Relaxed structures: Hg2AsI2

Hydrostatic pressure was applied to Hg2AsI2. The atoms and the lattice relaxed at each pressure.

Hg2AsI2 (P-1), relaxed in LDA (SIESTA):
{"group": "P-1", "cell": {"a": 6.483, "b": 6.976, "c": 7.174, "alpha": 80.33, "beta": 63.74, "gamma": 73.65}, "sites": [["As", "2i", 0.2069, 0.4368, 0.9768], ["Hg", "2i", 0.1211, 0.1118, 0.18], ["Hg", "2i", 0.3507, 0.3146, 0.6166], ["I", "2i", 0.128, 0.7278, 0.3763], ["I", "2i", 0.4005, 0.8543, 0.7689]]}

Hg2AsI2 (P-1), at 2 GPa, relaxed in r2SCAN+D3(BJ) (our DFT code):
{"group": "P-1", "cell": {"a": 6.873, "b": 7.255, "c": 7.403, "alpha": 78.01, "beta": 62.84, "gamma": 70.23}, "sites": [["As", "2i", 0.1934, 0.4237, 0.9865], ["Hg", "2i", 0.1132, 0.1073, 0.1776], ["Hg", "2i", 0.3461, 0.2988, 0.6413], ["I", "2i", 0.1319, 0.7331, 0.3601], ["I", "2i", 0.4238, 0.8164, 0.7496]]}

Hg2AsI2 (P-1), at 2 GPa, relaxed in rVV10 (our DFT code):
{"group": "P-1", "cell": {"a": 6.89, "b": 7.265, "c": 7.475, "alpha": 78.84, "beta": 63.37, "gamma": 71.42}, "sites": [["As", "2i", 0.1964, 0.4315, 0.9863], ["Hg", "2i", 0.1195, 0.1063, 0.1778], ["Hg", "2i", 0.3488, 0.3028, 0.6369], ["I", "2i", 0.1332, 0.7261, 0.3631], ["I", "2i", 0.4195, 0.8224, 0.7563]]}

Hg2AsI2 (P-1), at 2 GPa, relaxed in LDA (SIESTA):
{"group": "P-1", "cell": {"a": 6.367, "b": 6.895, "c": 7.091, "alpha": 80.53, "beta": 64.04, "gamma": 73.78}, "sites": [["As", "2i", 0.2094, 0.4396, 0.9774], ["Hg", "2i", 0.1248, 0.1108, 0.179], ["Hg", "2i", 0.3502, 0.3171, 0.6151], ["I", "2i", 0.1296, 0.7245, 0.3775], ["I", "2i", 0.3982, 0.858, 0.771]]}

Hg2AsI2 (P-1), at 4 GPa, relaxed in r2SCAN+D3(BJ) (our DFT code):
{"group": "P-1", "cell": {"a": 6.686, "b": 7.115, "c": 7.287, "alpha": 78.25, "beta": 63.09, "gamma": 70.58}, "sites": [["As", "2i", 0.1978, 0.4277, 0.9859], ["Hg", "2i", 0.1205, 0.1037, 0.1748], ["Hg", "2i", 0.3513, 0.3052, 0.6352], ["I", "2i", 0.1289, 0.727, 0.3666], ["I", "2i", 0.4171, 0.8249, 0.7555]]}

Hg2AsI2 (P-1), at 4 GPa, relaxed in rVV10 (our DFT code):
{"group": "P-1", "cell": {"a": 6.722, "b": 7.145, "c": 7.367, "alpha": 78.97, "beta": 63.53, "gamma": 71.46}, "sites": [["As", "2i", 0.2001, 0.435, 0.9868], ["Hg", "2i", 0.1253, 0.1037, 0.1758], ["Hg", "2i", 0.3545, 0.3081, 0.6326], ["I", "2i", 0.1292, 0.7217, 0.3682], ["I", "2i", 0.4132, 0.8297, 0.7607]]}

Hg2AsI2 (P-1), at 4 GPa, relaxed in LDA (SIESTA):
{"group": "P-1", "cell": {"a": 6.273, "b": 6.829, "c": 7.027, "alpha": 80.7, "beta": 64.13, "gamma": 73.97}, "sites": [["As", "2i", 0.2115, 0.4427, 0.9778], ["Hg", "2i", 0.127, 0.1111, 0.1785], ["Hg", "2i", 0.3509, 0.3199, 0.6136], ["I", "2i", 0.1297, 0.7227, 0.378], ["I", "2i", 0.3964, 0.8613, 0.7723]]}

Hg2AsI2 (P-1), at 6 GPa, relaxed in r2SCAN+D3(BJ) (our DFT code):
{"group": "P-1", "cell": {"a": 6.552, "b": 7.019, "c": 7.204, "alpha": 78.35, "beta": 63.17, "gamma": 70.62}, "sites": [["As", "2i", 0.201, 0.431, 0.9859], ["Hg", "2i", 0.1266, 0.1016, 0.1733], ["Hg", "2i", 0.3561, 0.3095, 0.6315], ["I", "2i", 0.1256, 0.7234, 0.3705], ["I", "2i", 0.4116, 0.8309, 0.7592]]}

Hg2AsI2 (P-1), at 6 GPa, relaxed in rVV10 (our DFT code):
{"group": "P-1", "cell": {"a": 6.6, "b": 7.061, "c": 7.291, "alpha": 78.92, "beta": 63.49, "gamma": 71.14}, "sites": [["As", "2i", 0.2031, 0.4378, 0.9874], ["Hg", "2i", 0.1309, 0.1022, 0.1749], ["Hg", "2i", 0.3598, 0.3112, 0.63], ["I", "2i", 0.1249, 0.7189, 0.3714], ["I", "2i", 0.4074, 0.8348, 0.7635]]}

Hg2AsI2 (P-1), at 6 GPa, relaxed in LDA (SIESTA):
{"group": "P-1", "cell": {"a": 6.197, "b": 6.771, "c": 6.974, "alpha": 80.83, "beta": 64.12, "gamma": 74.17}, "sites": [["As", "2i", 0.2134, 0.4456, 0.9779], ["Hg", "2i", 0.1284, 0.1118, 0.1785], ["Hg", "2i", 0.3521, 0.3225, 0.6119], ["I", "2i", 0.1296, 0.7215, 0.3779], ["I", "2i", 0.3947, 0.8646, 0.7733]]}

Hg2AsI2 (P-1), at 8 GPa, relaxed in r2SCAN+D3(BJ) (our DFT code):
{"group": "P-1", "cell": {"a": 6.454, "b": 6.952, "c": 7.135, "alpha": 84.12, "beta": 63.25, "gamma": 70.13}, "sites": [["As", "2i", 0.1901, 0.4335, 0.014], ["Hg", "2i", 0.0096, 0.6881, 0.629], ["Hg", "2i", 0.307, 0.0998, 0.8271], ["I", "2i", 0.1668, 0.8351, 0.2381], ["I", "2i", 0.4946, 0.7207, 0.6268]]}

Hg2AsI2 (P-1), at 8 GPa, relaxed in rVV10 (our DFT code):
{"group": "P-1", "cell": {"a": 6.512, "b": 7.008, "c": 7.234, "alpha": 83.94, "beta": 63.31, "gamma": 70.23}, "sites": [["As", "2i", 0.1939, 0.4397, 0.0122], ["Hg", "2i", 0.0055, 0.6875, 0.6284], ["Hg", "2i", 0.3138, 0.1004, 0.8251], ["I", "2i", 0.1657, 0.8381, 0.2342], ["I", "2i", 0.4933, 0.7166, 0.6264]]}

Hg2AsI2 (P-1), at 8 GPa, relaxed in LDA (SIESTA):
{"group": "P-1", "cell": {"a": 6.13, "b": 6.721, "c": 6.931, "alpha": 80.95, "beta": 63.97, "gamma": 74.42}, "sites": [["As", "2i", 0.2154, 0.4489, 0.9773], ["Hg", "2i", 0.13, 0.1135, 0.1786], ["Hg", "2i", 0.3536, 0.3263, 0.6092], ["I", "2i", 0.1291, 0.7212, 0.3772], ["I", "2i", 0.3925, 0.8688, 0.774]]}
